Relaxed structures from a DFT study of interstitial O in amorphous InGaZnO4 of low density (5.53 g/cm³)

They can include metastable forms and reference structures, such as a clean host or a free molecule. Learned potentials proposed many of the starting structures, and made any amorphous part.

A periodic cell (Ga24In24O97Zn24), relaxed in r2SCAN:
169
Lattice="12.9385 0 0 0 12.9385 0 0 0 12.9385" pbc="T T T"
Ga 2.235 9.53 0.005
O 9.185 11.587 0.024
O 10.416 4.269 0.081
O 4.869 5.026 0.063
O 1.047 8.135 0.282
O 3.962 9.943 0.428
Ga 7.406 11.134 0.362
O 9.725 7.296 0.542
Ga 3.16 0.596 0.659
O 5.687 2.136 0.82
O 7.494 5.068 0.816
O 2.205 5.277 0.807
Ga 9.438 0.322 0.913
Zn 0.727 1.896 1.015
O 1.387 0.146 1.14
O 2.819 2.425 1.197
O 12.811 3.522 1.297
O 5.554 7.613 1.347
O 11.241 0.143 1.499
Zn 10.788 8.395 1.535
Zn 6.196 3.815 1.602
In 4.051 6.185 1.635
O 4.371 12.648 1.647
In 12.904 11.616 1.728
O 1.722 10.265 1.762
O 7.793 12.873 1.817
In 10.834 3.576 2.004
O 6.86 10.361 1.956
Ga 0.867 4.869 2.084
In 8.598 6.319 2.073
O 11.935 9.631 2.214
In 1.019 8.25 2.385
In 3.717 10.811 2.378
In 5.949 0.863 2.527
O 12.869 6.397 2.507
O 9.699 1.954 2.598
Ga 6.289 8.771 2.633
O 4.63 4.464 2.826
Ga 3.278 3.145 2.89
O 2.855 7.306 2.89
O 9.275 4.624 3.057
O 10.279 7.293 3.248
O 6.893 2.754 3.281
Zn 10.9 0.439 3.376
O 7.421 7.5 3.372
Zn 7.764 11.605 3.351
O 1.734 3.958 3.48
O 4.278 1.831 3.695
O 4.847 9.427 3.699
Ga 8.655 3.01 3.764
O 11.841 4.236 3.753
Ga 11.544 6.071 3.838
O 12.573 11.698 3.827
Ga 12.087 9.932 4.074
O 3.437 11.737 4.246
O 0.59 8.83 4.316
O 6.229 12.569 4.268
Zn 3.883 7.751 4.384
Zn 9.138 8.423 4.408
O 8.102 10.09 4.508
O 9.607 12.465 4.488
O 1.546 1.193 4.618
Ga 3.277 0.568 4.65
In 0.251 2.899 4.69
In 5.62 3.592 4.748
O 11.772 1.327 4.943
Zn 4.998 10.874 5.108
Zn 6.992 6.698 5.259
O 10.736 9.685 5.261
O 7.145 4.801 5.442
O 9.058 2.592 5.501
O 12.029 6.453 5.564
O 5.159 7.115 5.647
Ga 9.243 11.023 5.596
In 0.225 12.709 5.584
O 3.806 3.773 5.689
Zn 0.699 7.569 5.745
O 8.614 7.399 5.962
O 2.529 6.948 6.132
In 6.324 0.312 6.245
In 10.043 0.875 6.193
Zn 2.637 5.08 6.274
O 3.975 0.797 6.379
O 6.206 2.384 6.524
O 12.897 3.839 6.529
O 1.639 11.509 6.592
O 8.308 12.652 6.744
O 11.461 11.924 6.835
Ga 11.729 5.261 6.915
O 5.572 11.354 6.874
In 8.118 3.756 6.967
Ga 4.122 7.455 7.108
O 0.268 8.734 7.204
O 3.927 9.264 7.298
In 11.433 9.829 7.35
O 9.158 10.175 7.323
O 0.65 0.926 7.473
In 4.227 2.727 7.466
Ga 8.793 8.302 7.476
O 10.128 4.707 7.618
In 2.58 0.031 7.762
In 1.923 9.911 7.827
Zn 12.504 2.517 7.856
O 2.568 4.242 8.038
O 10.89 1.439 8.075
O 10.514 8.045 8.17
O 12.747 5.856 8.349
Zn 8.219 11.55 8.313
Ga 4.921 10.473 8.456
O 7.381 8.062 8.601
O 8.152 2.39 8.658
In 12.26 12.672 8.709
O 7.735 4.976 8.841
O 4.481 6.656 8.771
Zn 0.283 7.604 8.852
O 3.332 1.518 9.009
O 5.248 3.753 9.032
Ga 1.105 4.783 9.021
O 12.694 10.608 9.034
O 3.31 11.372 8.975
Zn 6.478 6.428 9.225
O 2.011 8.4 9.261
Ga 9.562 4.973 9.373
O 6.536 11.128 9.352
O 0.219 3.269 9.632
Ga 6.874 3.228 9.683
Zn 3.75 4.77 9.69
In 9.646 1.461 9.82
Ga 3.608 7.909 9.98
Ga 10.443 8.091 10.027
O 4.962 9.199 9.998
O 8.602 12.541 9.966
O 0.978 0.02 10.114
O 2.106 5.723 10.257
In 7.287 9.208 10.299
In 1.714 1.945 10.443
O 10.147 3.487 10.433
O 9.406 9.568 10.393
O 11.078 0.015 10.491
O 6.289 1.426 10.479
O 9.893 6.386 10.511
O 12.251 8.18 10.47
Ga 6.839 12.563 10.516
Zn 4.444 1.708 10.702
Ga 0.048 9.852 10.707
Zn 2.565 11.878 10.75
O 3.245 3.258 11.059
O 6.362 6.939 11.184
Zn 9.945 11.337 11.207
O 7.195 3.933 11.369
O 1.722 10.261 11.354
In 11.98 3.662 11.58
Zn 12.564 0.19 11.694
O 3.225 0.502 11.749
O 3.387 7.633 11.804
O 12.541 5.603 11.884
O 0.196 1.992 12.025
O 11.734 10.472 11.961
In 1.474 6.477 12.075
Ga 6.499 5.448 12.225
Zn 8.84 3.512 12.288
Zn 10.748 6.185 12.337
O 6.99 9.608 12.255
O 6.457 12.374 12.268
In 5.223 8.55 12.421
O 8.89 1.554 12.481
Zn 6.923 1.351 12.591
O 12.604 11.466 12.598
Zn 3.407 3.786 12.852

A periodic cell (Ga24In24O97Zn24), relaxed in HSE06:
169
Lattice="12.9385 0 0 0 12.9385 0 0 0 12.9385" pbc="T T T"
O 9.167 11.563 0.011
O 10.421 4.249 0.074
O 4.853 5.018 0.073
O 1.072 8.109 0.287
Ga 7.398 11.095 0.337
O 3.979 9.91 0.441
O 9.738 7.272 0.564
Ga 3.15 0.583 0.661
O 7.467 5.081 0.846
O 2.201 5.268 0.816
Ga 9.429 0.28 0.912
O 5.706 2.123 0.852
Zn 0.738 1.903 0.997
O 1.379 0.145 1.146
O 2.822 2.413 1.201
O 12.804 3.515 1.319
O 5.539 7.588 1.362
O 11.211 0.101 1.518
Zn 6.208 3.8 1.635
Zn 10.798 8.377 1.56
O 4.367 12.638 1.642
In 4.053 6.153 1.658
O 1.729 10.249 1.741
In 12.908 11.604 1.717
O 7.792 12.87 1.83
O 6.89 10.326 1.936
In 10.829 3.586 2.004
Ga 0.865 4.856 2.095
In 8.599 6.315 2.076
O 11.953 9.625 2.215
In 1.047 8.24 2.38
In 3.702 10.81 2.365
In 5.942 0.852 2.538
O 12.892 6.396 2.519
O 9.723 1.973 2.63
Ga 6.285 8.757 2.625
O 4.627 4.445 2.839
Ga 3.278 3.13 2.894
O 2.869 7.29 2.89
O 9.267 4.622 3.047
O 6.896 2.743 3.316
O 10.289 7.279 3.257
Zn 7.748 11.583 3.338
Zn 10.897 0.448 3.382
O 7.424 7.495 3.364
O 1.731 3.935 3.48
O 4.268 1.817 3.699
O 11.845 4.243 3.745
O 4.848 9.44 3.676
Ga 8.663 3.015 3.773
Ga 11.567 6.075 3.843
O 12.603 11.691 3.82
Ga 12.126 9.93 4.066
O 3.428 11.744 4.227
O 0.615 8.817 4.303
O 6.225 12.562 4.265
Zn 3.885 7.774 4.382
Zn 9.141 8.404 4.409
O 8.155 10.092 4.485
O 9.627 12.477 4.522
O 1.535 1.198 4.638
Ga 3.26 0.567 4.656
In 0.236 2.898 4.688
In 5.626 3.574 4.769
O 11.775 1.327 4.951
Zn 4.982 10.891 5.094
Zn 6.986 6.697 5.264
O 10.779 9.683 5.258
O 9.062 2.622 5.516
O 7.119 4.8 5.479
O 12.041 6.444 5.568
Ga 9.306 11.003 5.568
In 0.216 12.708 5.582
O 3.829 3.774 5.713
O 5.162 7.155 5.652
Zn 0.707 7.572 5.749
O 8.597 7.421 5.974
O 2.537 6.94 6.137
In 6.325 0.31 6.233
In 10.028 0.893 6.184
Zn 2.646 5.073 6.289
O 3.96 0.797 6.38
O 6.196 2.365 6.53
O 12.885 3.834 6.52
O 1.629 11.517 6.595
O 11.473 11.913 6.839
O 8.293 12.716 6.758
Ga 11.735 5.261 6.922
O 5.564 11.364 6.862
In 8.117 3.767 6.978
Ga 4.117 7.471 7.106
O 0.275 8.744 7.203
O 3.906 9.277 7.287
In 11.45 9.835 7.348
O 9.16 10.2 7.298
O 0.645 0.915 7.479
In 4.234 2.718 7.472
Ga 8.791 8.335 7.475
O 10.131 4.725 7.628
In 2.571 0.037 7.752
In 1.919 9.922 7.82
Zn 12.518 2.513 7.851
O 10.894 1.437 8.047
O 2.564 4.244 8.051
O 10.508 8.086 8.169
O 12.771 5.865 8.337
Zn 8.213 11.578 8.285
Ga 4.908 10.492 8.437
O 7.403 8.075 8.621
O 8.152 2.419 8.667
In 12.264 12.667 8.697
O 7.73 4.983 8.848
O 4.474 6.676 8.768
Zn 0.278 7.62 8.859
O 3.316 1.52 8.999
O 5.242 3.733 9.045
Ga 1.109 4.793 9.034
O 12.7 10.615 9.034
O 3.299 11.387 8.961
Zn 6.484 6.452 9.245
O 2.008 8.429 9.262
O 6.532 11.16 9.336
Ga 9.552 4.973 9.376
O 0.225 3.277 9.629
Ga 6.871 3.235 9.699
Zn 3.747 4.772 9.685
In 9.657 1.463 9.766
O 4.971 9.216 9.949
O 8.603 12.565 9.95
Ga 3.61 7.94 9.966
Ga 10.424 8.11 10.022
O 0.972 0.038 10.113
O 2.104 5.729 10.272
In 7.26 9.262 10.273
In 1.707 1.952 10.435
O 10.153 3.476 10.425
O 9.381 9.58 10.383
O 11.075 0.026 10.457
O 6.283 1.433 10.494
O 9.902 6.394 10.497
O 12.229 8.204 10.463
Ga 6.849 12.584 10.505
Zn 4.429 1.703 10.687
Ga 0.049 9.861 10.704
Zn 2.554 11.884 10.742
O 3.226 3.253 11.059
O 6.322 6.909 11.205
Zn 9.939 11.344 11.192
O 7.212 3.939 11.378
O 1.704 10.28 11.379
In 11.978 3.666 11.569
Zn 12.555 0.204 11.67
O 3.223 0.499 11.754
O 3.375 7.68 11.787
O 12.545 5.593 11.884
O 11.745 10.505 11.948
O 0.189 2.008 12.015
In 1.477 6.456 12.087
Ga 6.489 5.427 12.248
O 6.968 9.579 12.233
O 6.469 12.348 12.25
Zn 8.859 3.466 12.271
Zn 10.734 6.17 12.324
In 5.231 8.505 12.439
O 8.881 1.531 12.518
Zn 6.921 1.31 12.621
O 12.557 11.49 12.596
Zn 3.401 3.775 12.853
Ga 2.265 9.492 12.922

A periodic cell (Ga24In24O97Zn24, charge -1, net moment 1 μB), relaxed in r2SCAN:
169
Lattice="12.9385 0 0 0 12.9385 0 0 0 12.9385" pbc="T T T"
O 4.874 4.994 0.044
O 10.415 4.194 0.108
Ga 2.221 9.683 0.132
O 4.011 10.041 0.239
O 1.182 8.187 0.367
Ga 7.229 11.203 0.367
Ga 3.226 0.63 0.617
O 9.773 7.213 0.56
O 5.58 2.174 0.796
O 7.464 5.085 0.783
O 2.219 5.314 0.753
Ga 9.114 0.478 0.906
O 12.874 3.702 0.972
O 1.524 0.037 1.136
Zn 0.653 1.829 1.131
O 10.957 12.91 1.087
O 2.789 2.419 1.172
O 5.483 7.627 1.379
Zn 6.148 3.857 1.568
In 4.019 6.169 1.583
Zn 10.904 8.223 1.574
O 4.383 12.667 1.667
O 7.564 12.732 1.777
In 10.947 3.328 1.971
Ga 0.851 4.902 1.999
O 2.068 10.206 1.989
O 6.465 10.332 1.958
In 8.671 6.184 2.074
O 12.073 9.399 2.275
In 4.236 10.688 2.272
O 9.516 1.752 2.407
In 5.892 0.95 2.516
O 12.91 6.438 2.513
In 1.075 8.275 2.476
O 12.301 1.658 2.625
Ga 6.268 8.633 2.745
Ga 3.263 3.143 2.843
O 4.597 4.467 2.824
O 9.297 4.42 2.933
O 2.812 7.153 2.924
In 1.456 12.006 2.93
Zn 11.083 0.225 3.144
O 6.81 2.79 3.253
O 10.258 7.159 3.277
O 1.684 3.896 3.38
O 7.459 7.407 3.372
Zn 7.489 11.53 3.369
Ga 8.604 2.879 3.642
O 11.86 4.248 3.643
O 4.218 1.838 3.72
Ga 11.615 6.042 3.836
O 4.813 9.258 3.825
O 12.599 11.712 3.919
Ga 12.13 9.904 4.034
O 3.337 11.666 4.11
O 6.154 12.67 4.218
O 8.227 10.083 4.325
O 1.555 0.841 4.395
In 0.178 2.712 4.356
Zn 3.822 7.458 4.423
Zn 9.199 8.364 4.396
O 0.736 8.961 4.427
O 9.853 12.477 4.464
Ga 3.363 0.509 4.712
In 5.543 3.602 4.785
O 10.793 9.672 5.25
Zn 6.983 6.677 5.308
O 11.888 1.454 5.441
O 9.021 2.543 5.396
O 7.113 4.78 5.446
Zn 4.392 10.431 5.44
Ga 9.319 11.009 5.484
O 12.068 6.49 5.556
O 3.712 3.791 5.727
O 5.14 7.027 5.694
Zn 0.745 7.619 5.794
In 0.16 12.662 5.796
O 8.601 7.418 5.962
O 2.466 6.739 6.128
In 6.22 0.221 6.223
In 9.987 0.854 6.174
O 0.191 3.937 6.323
Zn 2.158 4.79 6.302
O 3.934 0.722 6.426
O 6.152 2.327 6.495
O 1.722 11.485 6.615
O 8.254 12.583 6.608
O 5.45 11.259 6.83
In 8.157 3.733 6.9
Ga 11.851 5.272 6.901
O 11.436 11.909 6.975
Ga 3.989 7.333 7.091
O 3.823 9.213 7.134
O 9.151 10.172 7.232
Zn 12.415 2.433 7.333
O 0.253 8.688 7.309
In 11.445 9.833 7.396
O 0.68 0.936 7.509
In 4.193 2.744 7.473
Ga 8.799 8.318 7.48
O 10.232 4.673 7.565
In 2.541 0.009 7.934
O 10.866 1.479 8.033
In 1.847 9.929 7.958
O 2.486 4.168 8.139
O 10.505 8.076 8.207
Zn 8.276 11.56 8.255
O 12.79 5.833 8.395
Ga 4.927 10.418 8.45
O 8.147 2.395 8.586
O 7.387 8.071 8.595
O 4.48 6.624 8.749
O 7.792 4.991 8.775
In 12.266 12.758 8.867
O 3.394 1.536 9
O 5.25 3.811 9.013
Zn 0.286 7.592 9.008
O 3.35 11.278 9.023
O 12.728 10.649 9.066
Ga 1.05 4.695 9.187
Zn 6.491 6.421 9.172
Ga 9.632 4.984 9.326
O 2.051 8.381 9.319
O 6.565 11.133 9.296
Ga 6.886 3.27 9.61
Zn 3.7 4.733 9.692
In 9.673 1.55 9.786
O 0.203 3.219 9.858
O 4.996 9.146 9.908
O 8.644 12.565 9.899
O 1.213 12.871 9.89
Ga 3.645 7.832 9.988
Ga 10.436 8.13 10.069
O 2.106 5.745 10.291
In 7.269 9.223 10.298
O 6.28 1.446 10.384
O 9.367 9.595 10.395
Ga 6.879 12.587 10.447
O 10.129 3.546 10.454
O 9.889 6.41 10.483
O 11.106 0.254 10.558
Zn 4.425 1.743 10.637
In 1.618 1.813 10.599
O 12.222 8.333 10.565
Zn 2.636 11.82 10.805
Ga 12.83 10.082 10.858
O 3.164 3.217 11.058
O 6.39 6.955 11.157
Zn 9.934 11.333 11.241
O 7.162 3.942 11.318
O 1.597 10.397 11.53
O 3.271 0.497 11.729
In 12.076 3.593 11.741
O 12.539 5.643 11.77
O 3.481 7.531 11.794
O 11.748 11.005 11.955
In 1.451 6.558 12.074
O 0.082 1.676 12.159
Zn 8.843 3.558 12.221
Ga 6.484 5.45 12.181
O 6.358 12.411 12.172
Zn 10.75 6.116 12.297
O 6.966 9.633 12.276
Zn 12.075 12.883 12.286
Zn 6.713 1.466 12.43
O 8.666 1.619 12.428
In 5.231 8.518 12.42
Zn 3.343 3.81 12.818
O 9.006 11.69 12.907

A periodic cell (Ga24In24O97Zn24, charge -1, net moment 1 μB), relaxed in HSE06:
169
Lattice="12.9385 0 0 0 12.9385 0 0 0 12.9385" pbc="T T T"
O 4.868 4.994 0.049
O 10.429 4.153 0.086
Ga 2.213 9.684 0.133
O 8.999 11.633 0.072
O 4.002 10.015 0.251
O 1.198 8.175 0.368
Ga 7.212 11.182 0.37
Ga 3.232 0.626 0.62
O 9.782 7.177 0.579
O 5.571 2.163 0.82
O 7.431 5.107 0.814
O 2.227 5.312 0.756
Ga 9.091 0.443 0.943
O 12.872 3.715 0.979
O 10.991 0.002 1.059
Zn 0.673 1.837 1.136
O 1.542 0.04 1.157
O 2.796 2.415 1.178
O 5.46 7.613 1.393
Zn 6.148 3.844 1.582
In 4.022 6.142 1.604
Zn 10.904 8.194 1.598
O 4.384 12.654 1.666
O 7.533 12.739 1.805
In 10.952 3.326 1.962
Ga 0.858 4.903 1.998
O 2.062 10.205 1.989
O 6.454 10.317 1.956
In 8.667 6.173 2.08
O 12.076 9.382 2.276
In 4.225 10.683 2.266
O 9.545 1.72 2.431
In 5.873 0.942 2.535
O 12.922 6.433 2.527
In 1.084 8.267 2.47
O 12.305 1.675 2.608
Ga 6.255 8.623 2.743
Ga 3.263 3.135 2.848
O 4.596 4.453 2.836
O 9.286 4.391 2.893
O 2.816 7.146 2.916
In 1.461 12.002 2.93
Zn 11.109 0.271 3.222
O 6.81 2.772 3.27
O 10.253 7.135 3.29
O 1.681 3.886 3.375
O 7.457 7.406 3.364
Zn 7.46 11.514 3.375
Ga 8.608 2.862 3.63
O 11.842 4.244 3.641
O 4.206 1.83 3.727
Ga 11.626 6.036 3.841
O 4.806 9.265 3.813
O 12.615 11.702 3.918
Ga 12.144 9.898 4.027
O 3.325 11.67 4.103
O 6.136 12.663 4.231
In 0.167 2.713 4.333
O 8.246 10.084 4.318
O 1.546 0.836 4.396
Zn 3.802 7.471 4.428
Zn 9.185 8.35 4.397
O 0.739 8.945 4.414
O 9.85 12.467 4.485
Ga 3.349 0.506 4.718
In 5.553 3.58 4.797
O 10.813 9.672 5.249
Zn 6.975 6.671 5.313
O 11.876 1.422 5.382
O 9.016 2.56 5.391
Zn 4.386 10.437 5.437
O 7.095 4.774 5.474
Ga 9.342 10.988 5.478
O 12.074 6.48 5.558
O 3.735 3.789 5.741
O 5.138 7.055 5.691
Zn 0.743 7.62 5.798
In 0.161 12.656 5.788
O 8.581 7.439 5.975
In 9.96 0.862 6.146
O 2.473 6.743 6.125
In 6.215 0.215 6.222
O 0.178 3.933 6.309
Zn 2.177 4.79 6.306
O 3.919 0.718 6.427
O 6.138 2.306 6.492
O 1.714 11.496 6.628
O 8.238 12.615 6.627
O 5.446 11.266 6.83
In 8.165 3.74 6.903
Ga 11.857 5.271 6.906
O 11.459 11.9 6.975
Ga 3.993 7.348 7.087
O 3.806 9.224 7.121
O 9.157 10.192 7.226
Zn 12.402 2.417 7.276
O 0.261 8.703 7.306
In 11.461 9.84 7.391
O 0.669 0.935 7.492
In 4.206 2.739 7.473
Ga 8.796 8.345 7.482
O 10.232 4.688 7.566
In 2.533 0.02 7.931
O 10.841 1.493 7.954
In 1.854 9.937 7.95
O 2.481 4.172 8.141
O 10.499 8.117 8.21
Zn 8.289 11.585 8.26
O 12.806 5.847 8.384
Ga 4.924 10.446 8.444
O 8.136 2.409 8.58
O 7.405 8.077 8.611
O 4.477 6.639 8.741
O 7.792 4.991 8.771
In 12.284 12.76 8.838
O 3.395 1.541 8.984
O 5.252 3.795 9.018
Zn 0.285 7.613 9.012
O 3.345 11.292 9.015
O 12.743 10.663 9.058
Ga 1.055 4.713 9.191
Zn 6.498 6.432 9.182
Ga 9.623 4.982 9.323
O 2.053 8.406 9.318
O 6.577 11.161 9.299
Ga 6.887 3.275 9.622
In 9.694 1.565 9.709
Zn 3.697 4.728 9.686
O 0.223 3.249 9.884
O 5.002 9.159 9.865
O 8.689 12.563 9.933
O 1.225 12.9 9.874
Ga 3.649 7.85 9.973
Ga 10.42 8.13 10.066
O 2.109 5.758 10.295
In 7.228 9.236 10.292
O 6.292 1.448 10.405
O 10.124 3.538 10.433
O 9.324 9.56 10.425
O 11.191 0.407 10.484
O 9.907 6.405 10.471
Ga 6.915 12.6 10.457
Zn 4.423 1.726 10.621
In 1.626 1.832 10.589
O 12.2 8.363 10.557
Ga 12.816 10.103 10.845
Zn 2.622 11.829 10.799
O 3.171 3.212 11.056
O 6.371 6.941 11.169
O 7.182 3.955 11.321
Zn 9.859 11.245 11.332
O 1.562 10.43 11.559
O 3.275 0.497 11.735
In 12.104 3.602 11.747
O 12.553 5.648 11.789
O 3.482 7.552 11.771
O 11.718 11.07 11.887
In 1.47 6.549 12.083
Zn 12.092 -0.001 12.185
O 0.128 1.708 12.164
Zn 8.869 3.495 12.182
Ga 6.485 5.442 12.197
O 6.366 12.393 12.166
Zn 10.742 6.09 12.289
O 6.929 9.621 12.266
In 5.221 8.491 12.445
Zn 6.698 1.43 12.463
O 8.642 1.591 12.493
Zn 3.355 3.796 12.819

A periodic cell (Ga24In24O97Zn24, charge -2), relaxed in r2SCAN:
169
Lattice="12.9385 0 0 0 12.9385 0 0 0 12.9385" pbc="T T T"
O 4.861 4.992 0.04
O 10.401 4.182 0.132
Ga 2.203 9.708 0.141
O 3.998 10.039 0.237
Ga 7.175 11.175 0.312
O 1.18 8.197 0.362
Ga 3.226 0.644 0.635
O 9.781 7.225 0.553
Ga 9.187 0.344 0.79
O 5.615 2.184 0.799
O 7.448 5.113 0.804
O 2.199 5.315 0.766
O 10.983 0.141 1.042
O 12.871 3.69 0.969
Zn 0.574 1.775 1.149
O 1.538 0.037 1.158
O 2.803 2.427 1.181
O 5.461 7.623 1.377
Zn 6.156 3.867 1.583
In 4.005 6.156 1.591
Zn 10.908 8.256 1.554
O 4.406 12.687 1.669
O 7.594 12.752 1.732
O 6.453 10.339 1.936
In 10.956 3.294 1.998
Ga 0.82 4.888 2.025
O 2.066 10.222 1.997
In 8.683 6.2 2.074
O 12.081 9.42 2.27
In 4.237 10.708 2.264
In 5.935 0.967 2.513
O 9.508 1.798 2.464
O 12.904 6.459 2.496
In 1.073 8.283 2.471
O 12.37 1.711 2.737
Ga 6.259 8.641 2.724
Ga 3.266 3.143 2.849
O 4.601 4.473 2.832
O 2.812 7.168 2.923
Zn 11.035 0.286 3.024
O 9.322 4.476 2.989
In 1.459 12.024 2.957
O 6.818 2.822 3.272
O 10.263 7.207 3.265
Zn 7.535 11.554 3.308
O 1.711 3.929 3.403
O 7.456 7.428 3.363
O 11.908 4.293 3.617
O 4.237 1.845 3.727
Ga 8.618 2.916 3.666
Ga 11.602 6.07 3.823
O 4.816 9.268 3.813
O 12.622 11.715 3.946
Ga 12.139 9.922 4.032
O 3.362 11.675 4.112
O 6.199 12.68 4.203
O 8.246 10.121 4.303
O 1.582 0.846 4.431
In 0.199 2.749 4.399
Zn 3.83 7.478 4.41
Zn 9.2 8.4 4.386
O 0.736 8.957 4.424
O 9.906 12.507 4.465
Ga 3.384 0.517 4.723
In 5.544 3.607 4.794
O 10.797 9.684 5.244
Zn 6.987 6.687 5.295
O 9.017 2.569 5.428
Zn 4.397 10.435 5.431
O 11.908 1.512 5.52
O 7.092 4.796 5.486
Ga 9.336 11.044 5.47
O 12.054 6.498 5.554
O 5.141 7.043 5.682
O 3.722 3.789 5.751
Zn 0.743 7.612 5.785
In 0.151 12.691 5.801
O 8.604 7.436 5.94
O 2.463 6.736 6.127
In 6.239 0.217 6.211
In 10.004 0.879 6.173
O 0.206 3.955 6.348
Zn 2.166 4.79 6.318
O 3.963 0.716 6.436
O 6.165 2.326 6.507
O 1.723 11.499 6.614
O 8.273 12.585 6.598
O 5.468 11.251 6.816
In 8.135 3.725 6.929
Ga 11.851 5.28 6.902
O 11.443 11.91 6.985
Ga 3.986 7.337 7.079
O 3.818 9.219 7.115
O 9.152 10.17 7.218
O 0.253 8.689 7.294
Zn 12.412 2.442 7.375
In 11.444 9.834 7.387
O 0.689 0.946 7.53
In 4.213 2.741 7.491
Ga 8.799 8.317 7.47
O 10.245 4.665 7.577
In 2.545 0.015 7.937
In 1.841 9.94 7.949
O 10.859 1.47 8.065
O 2.492 4.161 8.153
O 10.508 8.065 8.19
Zn 8.276 11.553 8.245
O 12.796 5.835 8.395
Ga 4.927 10.412 8.435
O 8.151 2.384 8.615
O 7.377 8.043 8.568
O 4.472 6.611 8.729
O 7.804 4.976 8.785
In 12.27 12.754 8.877
O 3.416 1.53 9.008
O 5.267 3.827 9.026
Zn 0.291 7.594 8.992
O 3.359 11.277 9.018
O 12.743 10.638 9.058
Ga 1.047 4.689 9.19
Zn 6.482 6.388 9.158
Ga 9.641 4.955 9.336
O 2.055 8.377 9.292
O 6.562 11.112 9.285
Ga 6.885 3.242 9.64
Zn 3.695 4.716 9.71
In 9.666 1.515 9.825
O 0.199 3.213 9.852
O 4.986 9.126 9.882
O 8.628 12.545 9.887
O 1.231 12.863 9.882
Ga 3.637 7.813 9.97
Ga 10.441 8.1 10.054
O 2.099 5.738 10.299
In 7.248 9.187 10.278
O 6.27 1.437 10.385
O 9.347 9.545 10.368
Ga 6.869 12.568 10.443
O 10.142 3.525 10.47
O 9.895 6.388 10.483
O 12.226 8.315 10.547
O 11.107 0.209 10.565
In 1.607 1.802 10.616
Zn 4.419 1.721 10.665
Ga 12.829 10.069 10.85
Zn 2.643 11.815 10.805
O 3.163 3.208 11.065
O 6.372 6.923 11.137
O 7.178 3.929 11.34
Zn 9.925 11.256 11.25
O 1.6 10.389 11.518
O 3.257 0.493 11.745
In 12.079 3.574 11.764
O 12.53 5.63 11.772
O 3.464 7.513 11.774
O 11.737 10.949 11.955
In 1.435 6.553 12.083
O 6.27 12.391 12.144
O 0.089 1.667 12.151
Zn 8.86 3.5 12.226
Ga 6.482 5.435 12.186
O 6.915 9.59 12.246
Zn 10.738 6.091 12.307
Zn 11.991 12.857 12.341
Zn 6.724 1.417 12.448
O 8.671 1.555 12.355
In 5.193 8.493 12.413
Zn 3.316 3.817 12.824
O 8.919 11.583 12.845
